Relaxed structures: Pnnm InS(010) on Pm-3m SrZrO3(110)

4 cells of InS(010) on 3 of SrZrO3(110), with [001] along [001]; the film is strained by +4.7% and −2.2% in the plane and +0.3% along its normal. The learned potential PET-MAD placed the film on the substrate, for up to three pairs of terminations. DFT then relaxed up to 6 Å on each side of the interface, with the rest of the substrate held and the rest of the film rigid, and the same atoms of each slab alone.

The interface (40 In, 63 O, 40 S, 21 Sr and 21 Zr atoms), relaxed in r2SCAN+rVV10:
185
Lattice="4.1398 0 0 0 17.5638 0 0 0 60.48" pbc="T T F"
O 2.075 4.827 7.043
O 2.075 10.681 7.043
O 2.075 16.536 7.043
O 0.002 2.68 7.752
O 0.002 8.534 7.752
O 0.002 14.389 7.752
Sr 0.002 0.119 7.9
Sr 0.002 5.974 7.9
Sr 0.002 11.829 7.9
Zr 2.072 3.133 7.955
Zr 2.072 8.988 7.955
Zr 2.072 14.842 7.955
O 2.071 1.164 9.114
O 2.071 7.019 9.114
O 2.071 12.873 9.114
O 2.069 4.005 9.714
O 2.069 9.86 9.714
O 2.069 15.714 9.714
Zr 2.07 0.033 10.792
O 0.001 5.761 10.833
Zr 2.07 5.888 10.792
O 0.001 11.615 10.833
Zr 2.07 11.742 10.792
O 0.001 17.47 10.833
Sr 0 3.079 10.998
Sr 0 8.934 10.998
Sr 0 14.788 10.998
O 2.07 1.464 12.308
O 2.07 4.391 12.308
O 2.07 7.318 12.308
O 2.07 10.245 12.308
O 2.07 13.173 12.308
O 2.07 16.1 12.308
Sr 0 0 13.772
O 0 2.927 13.772
Zr 2.07 2.927 13.772
Sr 0 5.855 13.772
O 0 8.782 13.772
Zr 2.07 8.782 13.772
Sr 0 11.709 13.772
O 0 14.636 13.772
Zr 2.07 14.636 13.772
O 2.07 1.464 15.235
O 2.07 4.391 15.235
O 2.07 7.318 15.235
O 2.07 10.245 15.235
O 2.07 13.173 15.235
O 2.07 16.1 15.235
O 0 0 16.699
Zr 2.07 0 16.699
Sr 0 2.927 16.699
O 0 5.855 16.699
Zr 2.07 5.855 16.699
Sr 0 8.782 16.699
O 0 11.709 16.699
Zr 2.07 11.709 16.699
Sr 0 14.636 16.699
O 2.07 1.464 18.163
O 2.07 4.391 18.163
O 2.07 7.318 18.163
O 2.07 10.245 18.163
O 2.07 13.173 18.163
O 2.07 16.1 18.163
Sr 0 0 19.626
O 0 2.927 19.626
Zr 2.07 2.927 19.626
Sr 0 5.855 19.626
O 0 8.782 19.626
Zr 2.07 8.782 19.626
Sr 0 11.709 19.626
O 0 14.636 19.626
Zr 2.07 14.636 19.626
O 2.07 1.464 21.09
O 2.07 4.391 21.09
O 2.07 7.318 21.09
O 2.07 10.245 21.09
O 2.07 13.173 21.09
O 2.07 16.1 21.09
Sr 4.139 3.108 22.417
Sr 0.008 14.735 22.44
O 0.015 5.781 22.534
O 4.124 17.53 22.511
Zr 2.095 5.898 22.563
Sr 0.036 8.869 22.569
O 0.003 11.704 22.552
Zr 2.074 11.691 22.568
Zr 2.053 17.558 22.561
O 2.125 9.92 23.72
O 2.111 15.775 23.717
O 2.05 4.206 23.883
O 2.08 7.055 24.216
O 2.034 12.755 24.338
O 1.974 0.901 24.41
O 4.08 2.654 24.86
O 4.136 14.501 25.006
O 0.046 8.722 25.215
Zr 2.04 2.777 25.313
Sr 0.142 5.707 25.285
Zr 2.08 14.591 25.305
Sr 4.108 11.67 25.404
Sr 4.061 17.396 25.393
Zr 2.111 8.9 25.46
O 2.031 10.681 26.425
O 1.663 16.087 26.652
O 1.349 3.956 26.796
S 2.322 6.844 27.351
S 3 1.398 27.728
S 3.136 13.621 27.878
In 0.917 2.745 28.448
S 4.094 9.787 28.4
In 1.253 15.288 28.537
In 2.043 11.18 28.584
In 0.227 7.331 28.738
In 1.211 12.164 31.133
In 0.999 16.46 31.139
In 0.97 3.4 31.161
In 1.002 7.772 31.271
S 3.093 0.454 31.465
S 3.04 4.918 31.508
S 3.258 13.751 31.524
S 3.042 9.287 31.564
S 1.032 2.697 33.593
S 1.032 7.088 33.593
S 1.032 11.479 33.593
S 1.032 15.87 33.593
In 3.105 1.174 33.948
In 3.105 5.565 33.948
In 3.105 9.956 33.948
In 3.105 14.347 33.948
In 3.098 0.168 36.54
In 3.098 4.559 36.54
In 3.098 8.95 36.54
In 3.098 13.341 36.54
S 1.031 3.036 36.887
S 1.031 7.426 36.887
S 1.031 11.818 36.887
S 1.031 16.208 36.887
S 3.101 0.838 38.963
S 3.101 5.229 38.963
S 3.101 9.62 38.963
S 3.101 14.01 38.963
In 1.029 2.362 39.307
In 1.029 6.753 39.307
In 1.029 11.144 39.307
In 1.029 15.535 39.307
In 1.035 3.368 41.901
In 1.035 7.759 41.901
In 1.035 12.15 41.901
In 1.035 16.541 41.901
S 3.103 0.499 42.255
S 3.103 4.89 42.255
S 3.103 9.281 42.255
S 3.103 13.672 42.255
S 1.032 2.697 44.321
S 1.032 7.088 44.321
S 1.032 11.479 44.321
S 1.032 15.87 44.321
In 3.105 1.174 44.676
In 3.105 5.565 44.676
In 3.105 9.956 44.676
In 3.105 14.347 44.676
In 3.098 0.168 47.268
In 3.098 4.559 47.268
In 3.098 8.95 47.268
In 3.098 13.341 47.268
S 1.031 3.036 47.615
S 1.031 7.426 47.615
S 1.031 11.818 47.615
S 1.031 16.208 47.615
S 3.098 0.828 49.707
S 3.098 5.219 49.707
S 3.098 9.61 49.707
S 3.098 14.001 49.707
In 1.029 2.358 50.032
In 1.029 6.749 50.032
In 1.029 11.14 50.032
In 1.029 15.531 50.032
In 1.013 3.658 52.499
In 1.013 8.049 52.499
In 1.013 12.44 52.499
In 1.013 16.831 52.499
S 3.086 0.257 53.44
S 3.086 4.648 53.44
S 3.086 9.039 53.44
S 3.086 13.43 53.44

The strained slab of Pnnm InS(010) alone (40 In and 40 S atoms), relaxed in r2SCAN+rVV10:
80
Lattice="4.1398 0 0 0 17.5638 0 0 0 40.32" pbc="T T F"
S 3.752 2.716 7.034
S 2.137 6.16 7.353
S 3.83 9.812 7.391
S 2.159 13.601 7.821
In 1.693 3.529 8.057
In 0.066 7.274 8.288
In 1.782 10.994 8.337
In 0.087 14.522 9.115
In 1.13 3.421 10.865
In 1.14 11.617 10.947
In 0.892 16.569 10.932
In 0.849 7.591 10.955
S 2.975 0.491 11.226
S 3.184 4.998 11.325
S 2.987 9.257 11.336
S 3.168 13.357 11.302
S 1.022 2.674 13.375
S 1.022 7.065 13.375
S 1.022 11.456 13.375
S 1.022 15.847 13.375
In 3.095 1.151 13.73
In 3.095 5.542 13.73
In 3.095 9.933 13.73
In 3.095 14.324 13.73
In 3.088 0.145 16.322
In 3.088 4.536 16.322
In 3.088 8.927 16.322
In 3.088 13.318 16.322
S 1.02 3.013 16.669
S 1.02 7.404 16.669
S 1.02 11.795 16.669
S 1.02 16.186 16.669
S 3.091 0.815 18.745
S 3.091 5.206 18.745
S 3.091 9.597 18.745
S 3.091 13.988 18.745
In 1.019 2.34 19.09
In 1.019 6.731 19.09
In 1.019 11.122 19.09
In 1.019 15.513 19.09
In 1.024 3.345 21.683
In 1.024 7.736 21.683
In 1.024 12.127 21.683
In 1.024 16.518 21.683
S 3.092 0.477 22.037
S 3.092 4.867 22.037
S 3.092 9.258 22.037
S 3.092 13.649 22.037
S 1.022 2.674 24.103
S 1.022 7.065 24.103
S 1.022 11.456 24.103
S 1.022 15.847 24.103
In 3.095 1.151 24.458
In 3.095 5.542 24.458
In 3.095 9.933 24.458
In 3.095 14.324 24.458
In 3.088 0.145 27.05
In 3.088 4.536 27.05
In 3.088 8.927 27.05
In 3.088 13.318 27.05
S 1.02 3.013 27.397
S 1.02 7.404 27.397
S 1.02 11.795 27.397
S 1.02 16.186 27.397
S 3.088 0.806 29.489
S 3.088 5.197 29.489
S 3.088 9.588 29.489
S 3.088 13.979 29.489
In 1.018 2.336 29.814
In 1.018 6.727 29.814
In 1.018 11.118 29.814
In 1.018 15.509 29.814
In 1.003 3.636 32.282
In 1.003 8.027 32.282
In 1.003 12.418 32.282
In 1.003 16.809 32.282
S 3.075 0.235 33.222
S 3.075 4.625 33.222
S 3.075 9.016 33.222
S 3.075 13.407 33.222
